Relaxed structures: Fm-3m Cu(100) on Fm-3m ZrB12(100)

4 cells of Cu(100) on 1 of ZrB12(100), with [01-1] along [011]; the film is strained by +3.5% and +3.5% in the plane and −5.2% along its normal. The learned potential PET-MAD placed the film on the substrate, for up to three pairs of terminations. DFT then relaxed up to 6 Å on each side of the interface, with the rest of the substrate held and the rest of the film rigid, and the same atoms of each slab alone.

The interface (B36Cu28Zr3), relaxed in r2SCAN+rVV10:
67
Lattice="5.2242 0 0 0 5.2242 0 0 0 34.56" pbc="T T F"
B 4.634 0.591 6.626
B 0.999 0.994 6.556
B 4.235 4.23 6.556
B 0.591 4.636 6.615
B 1.963 1.96 7.4
B 3.266 3.268 7.404
B 3.645 1.582 7.607
B 1.581 3.642 7.599
B 2.582 0.85 8.814
B 0.852 2.583 8.814
B 4.378 2.639 8.815
B 2.632 4.377 8.816
Zr 0.001 5.222 9.056
B 1.718 1.715 10.079
B 3.487 1.74 10.089
B 1.741 3.482 10.093
B 3.51 3.511 10.076
B 0.886 0.886 11.292
B 4.338 0.886 11.292
B 0.886 4.338 11.292
B 4.338 4.338 11.292
B 1.767 0.001 12.561
B 3.456 0.001 12.56
B 0.001 1.767 12.561
Zr 2.612 2.612 12.623
B 0 3.456 12.56
B 0.894 0.893 13.825
B 4.327 0.896 13.821
B 0.896 4.327 13.82
B 4.33 4.33 13.821
B 1.718 1.717 15.066
B 3.506 1.717 15.066
B 1.718 3.504 15.064
B 3.502 3.502 15.055
Zr 5.223 5.222 15.962
B 2.617 0.84 16.314
B 0.842 2.618 16.314
B 4.376 2.619 16.313
B 2.618 4.374 16.313
Cu 1.351 1.35 18.039
Cu 3.877 1.353 18.046
Cu 1.353 3.876 18.047
Cu 3.879 3.878 18.046
Cu 0.004 0.004 19.671
Cu 2.615 0.003 19.763
Cu 0.004 2.614 19.763
Cu 2.614 2.613 19.802
Cu 1.299 1.298 21.44
Cu 3.932 1.298 21.442
Cu 1.299 3.931 21.442
Cu 3.932 3.931 21.439
Cu 0.003 0.002 23.122
Cu 2.615 0.002 23.122
Cu 0.003 2.615 23.122
Cu 2.615 2.615 23.122
Cu 1.309 1.309 24.781
Cu 3.921 1.309 24.781
Cu 1.309 3.921 24.781
Cu 3.921 3.921 24.781
Cu 0.003 0.001 26.476
Cu 2.615 0.001 26.476
Cu 0.003 2.614 26.476
Cu 2.615 2.614 26.476
Cu 1.309 1.308 28.104
Cu 3.921 1.308 28.104
Cu 1.309 3.92 28.104
Cu 3.921 3.92 28.104

The strained slab of Fm-3m Cu(100) alone (Cu28), relaxed in r2SCAN+rVV10:
28
Lattice="5.2242 0 0 0 5.2242 0 0 0 23.04" pbc="T T F"
Cu 1.312 1.308 6.465
Cu 3.924 1.308 6.465
Cu 1.312 3.919 6.465
Cu 3.924 3.92 6.465
Cu 0.006 0.001 8.104
Cu 2.618 0.001 8.104
Cu 0.006 2.613 8.104
Cu 2.618 2.614 8.105
Cu 1.312 1.307 9.821
Cu 3.924 1.308 9.821
Cu 1.312 3.92 9.821
Cu 3.924 3.92 9.821
Cu 0.006 0.001 11.52
Cu 2.618 0.001 11.52
Cu 0.006 2.614 11.52
Cu 2.618 2.614 11.52
Cu 1.312 1.308 13.179
Cu 3.924 1.308 13.179
Cu 1.312 3.92 13.179
Cu 3.924 3.92 13.179
Cu 0.005 0.001 14.874
Cu 2.617 0.001 14.874
Cu 0.005 2.613 14.874
Cu 2.617 2.613 14.874
Cu 1.312 1.307 16.502
Cu 3.924 1.307 16.502
Cu 1.312 3.919 16.502
Cu 3.924 3.919 16.502

The interface (B36Cu28Zr3), relaxed in r2SCAN+rVV10:
67
Lattice="5.2242 0 0 0 5.2242 0 0 0 34.56" pbc="T T F"
B 3.676 0.275 6.668
B 4.969 1.526 6.66
B 2.029 0.072 6.888
B 5.166 3.155 6.941
Zr 2.651 2.558 7.092
B 0.992 4.239 7.814
B 0.922 0.889 7.903
B 4.322 4.308 7.893
B 4.394 0.838 8.136
B 1.733 1.701 9.198
B 1.74 3.482 9.166
B 3.524 3.491 9.19
B 3.518 1.706 9.291
Zr 0.007 0.004 10.445
B 2.579 0.823 10.479
B 0.857 2.624 10.454
B 4.399 2.647 10.479
B 2.602 4.366 10.452
B 1.726 1.726 11.721
B 3.498 1.726 11.721
B 1.726 3.498 11.721
B 3.498 3.498 11.721
B 0.871 0.875 12.919
B 4.323 0.901 12.926
B 0.909 4.316 12.944
B 4.35 4.352 12.92
Zr 2.604 2.618 13.964
B 3.461 0.051 14.184
B 5.173 1.763 14.184
B 0.026 3.448 14.179
B 1.776 5.199 14.18
B 1.026 1.024 15.349
B 4.201 4.198 15.347
B 4.54 0.684 15.584
B 0.691 4.533 15.569
B 1.98 1.963 16.436
B 3.262 3.244 16.434
B 1.578 3.647 16.71
B 3.652 1.573 16.755
Cu 5.161 0.067 17.691
Cu 2.545 0.048 17.805
Cu 5.178 2.682 17.804
Cu 2.548 2.68 18.343
Cu 3.944 1.284 19.619
Cu 1.159 4.068 19.627
Cu 1.172 1.295 19.657
Cu 3.933 4.055 19.657
Cu 2.553 2.675 21.238
Cu 2.552 0.065 21.338
Cu 5.163 2.675 21.338
Cu 5.163 0.064 21.401
Cu 1.246 1.37 23.02
Cu 3.858 1.37 23.02
Cu 1.246 3.982 23.02
Cu 3.858 3.982 23.02
Cu 2.551 0.064 24.679
Cu 5.164 0.064 24.679
Cu 2.551 2.676 24.679
Cu 5.164 2.676 24.679
Cu 1.245 1.369 26.374
Cu 3.857 1.369 26.374
Cu 1.245 3.981 26.374
Cu 3.857 3.981 26.374
Cu 2.551 0.063 28.002
Cu 5.163 0.063 28.002
Cu 2.551 2.675 28.002
Cu 5.163 2.675 28.002
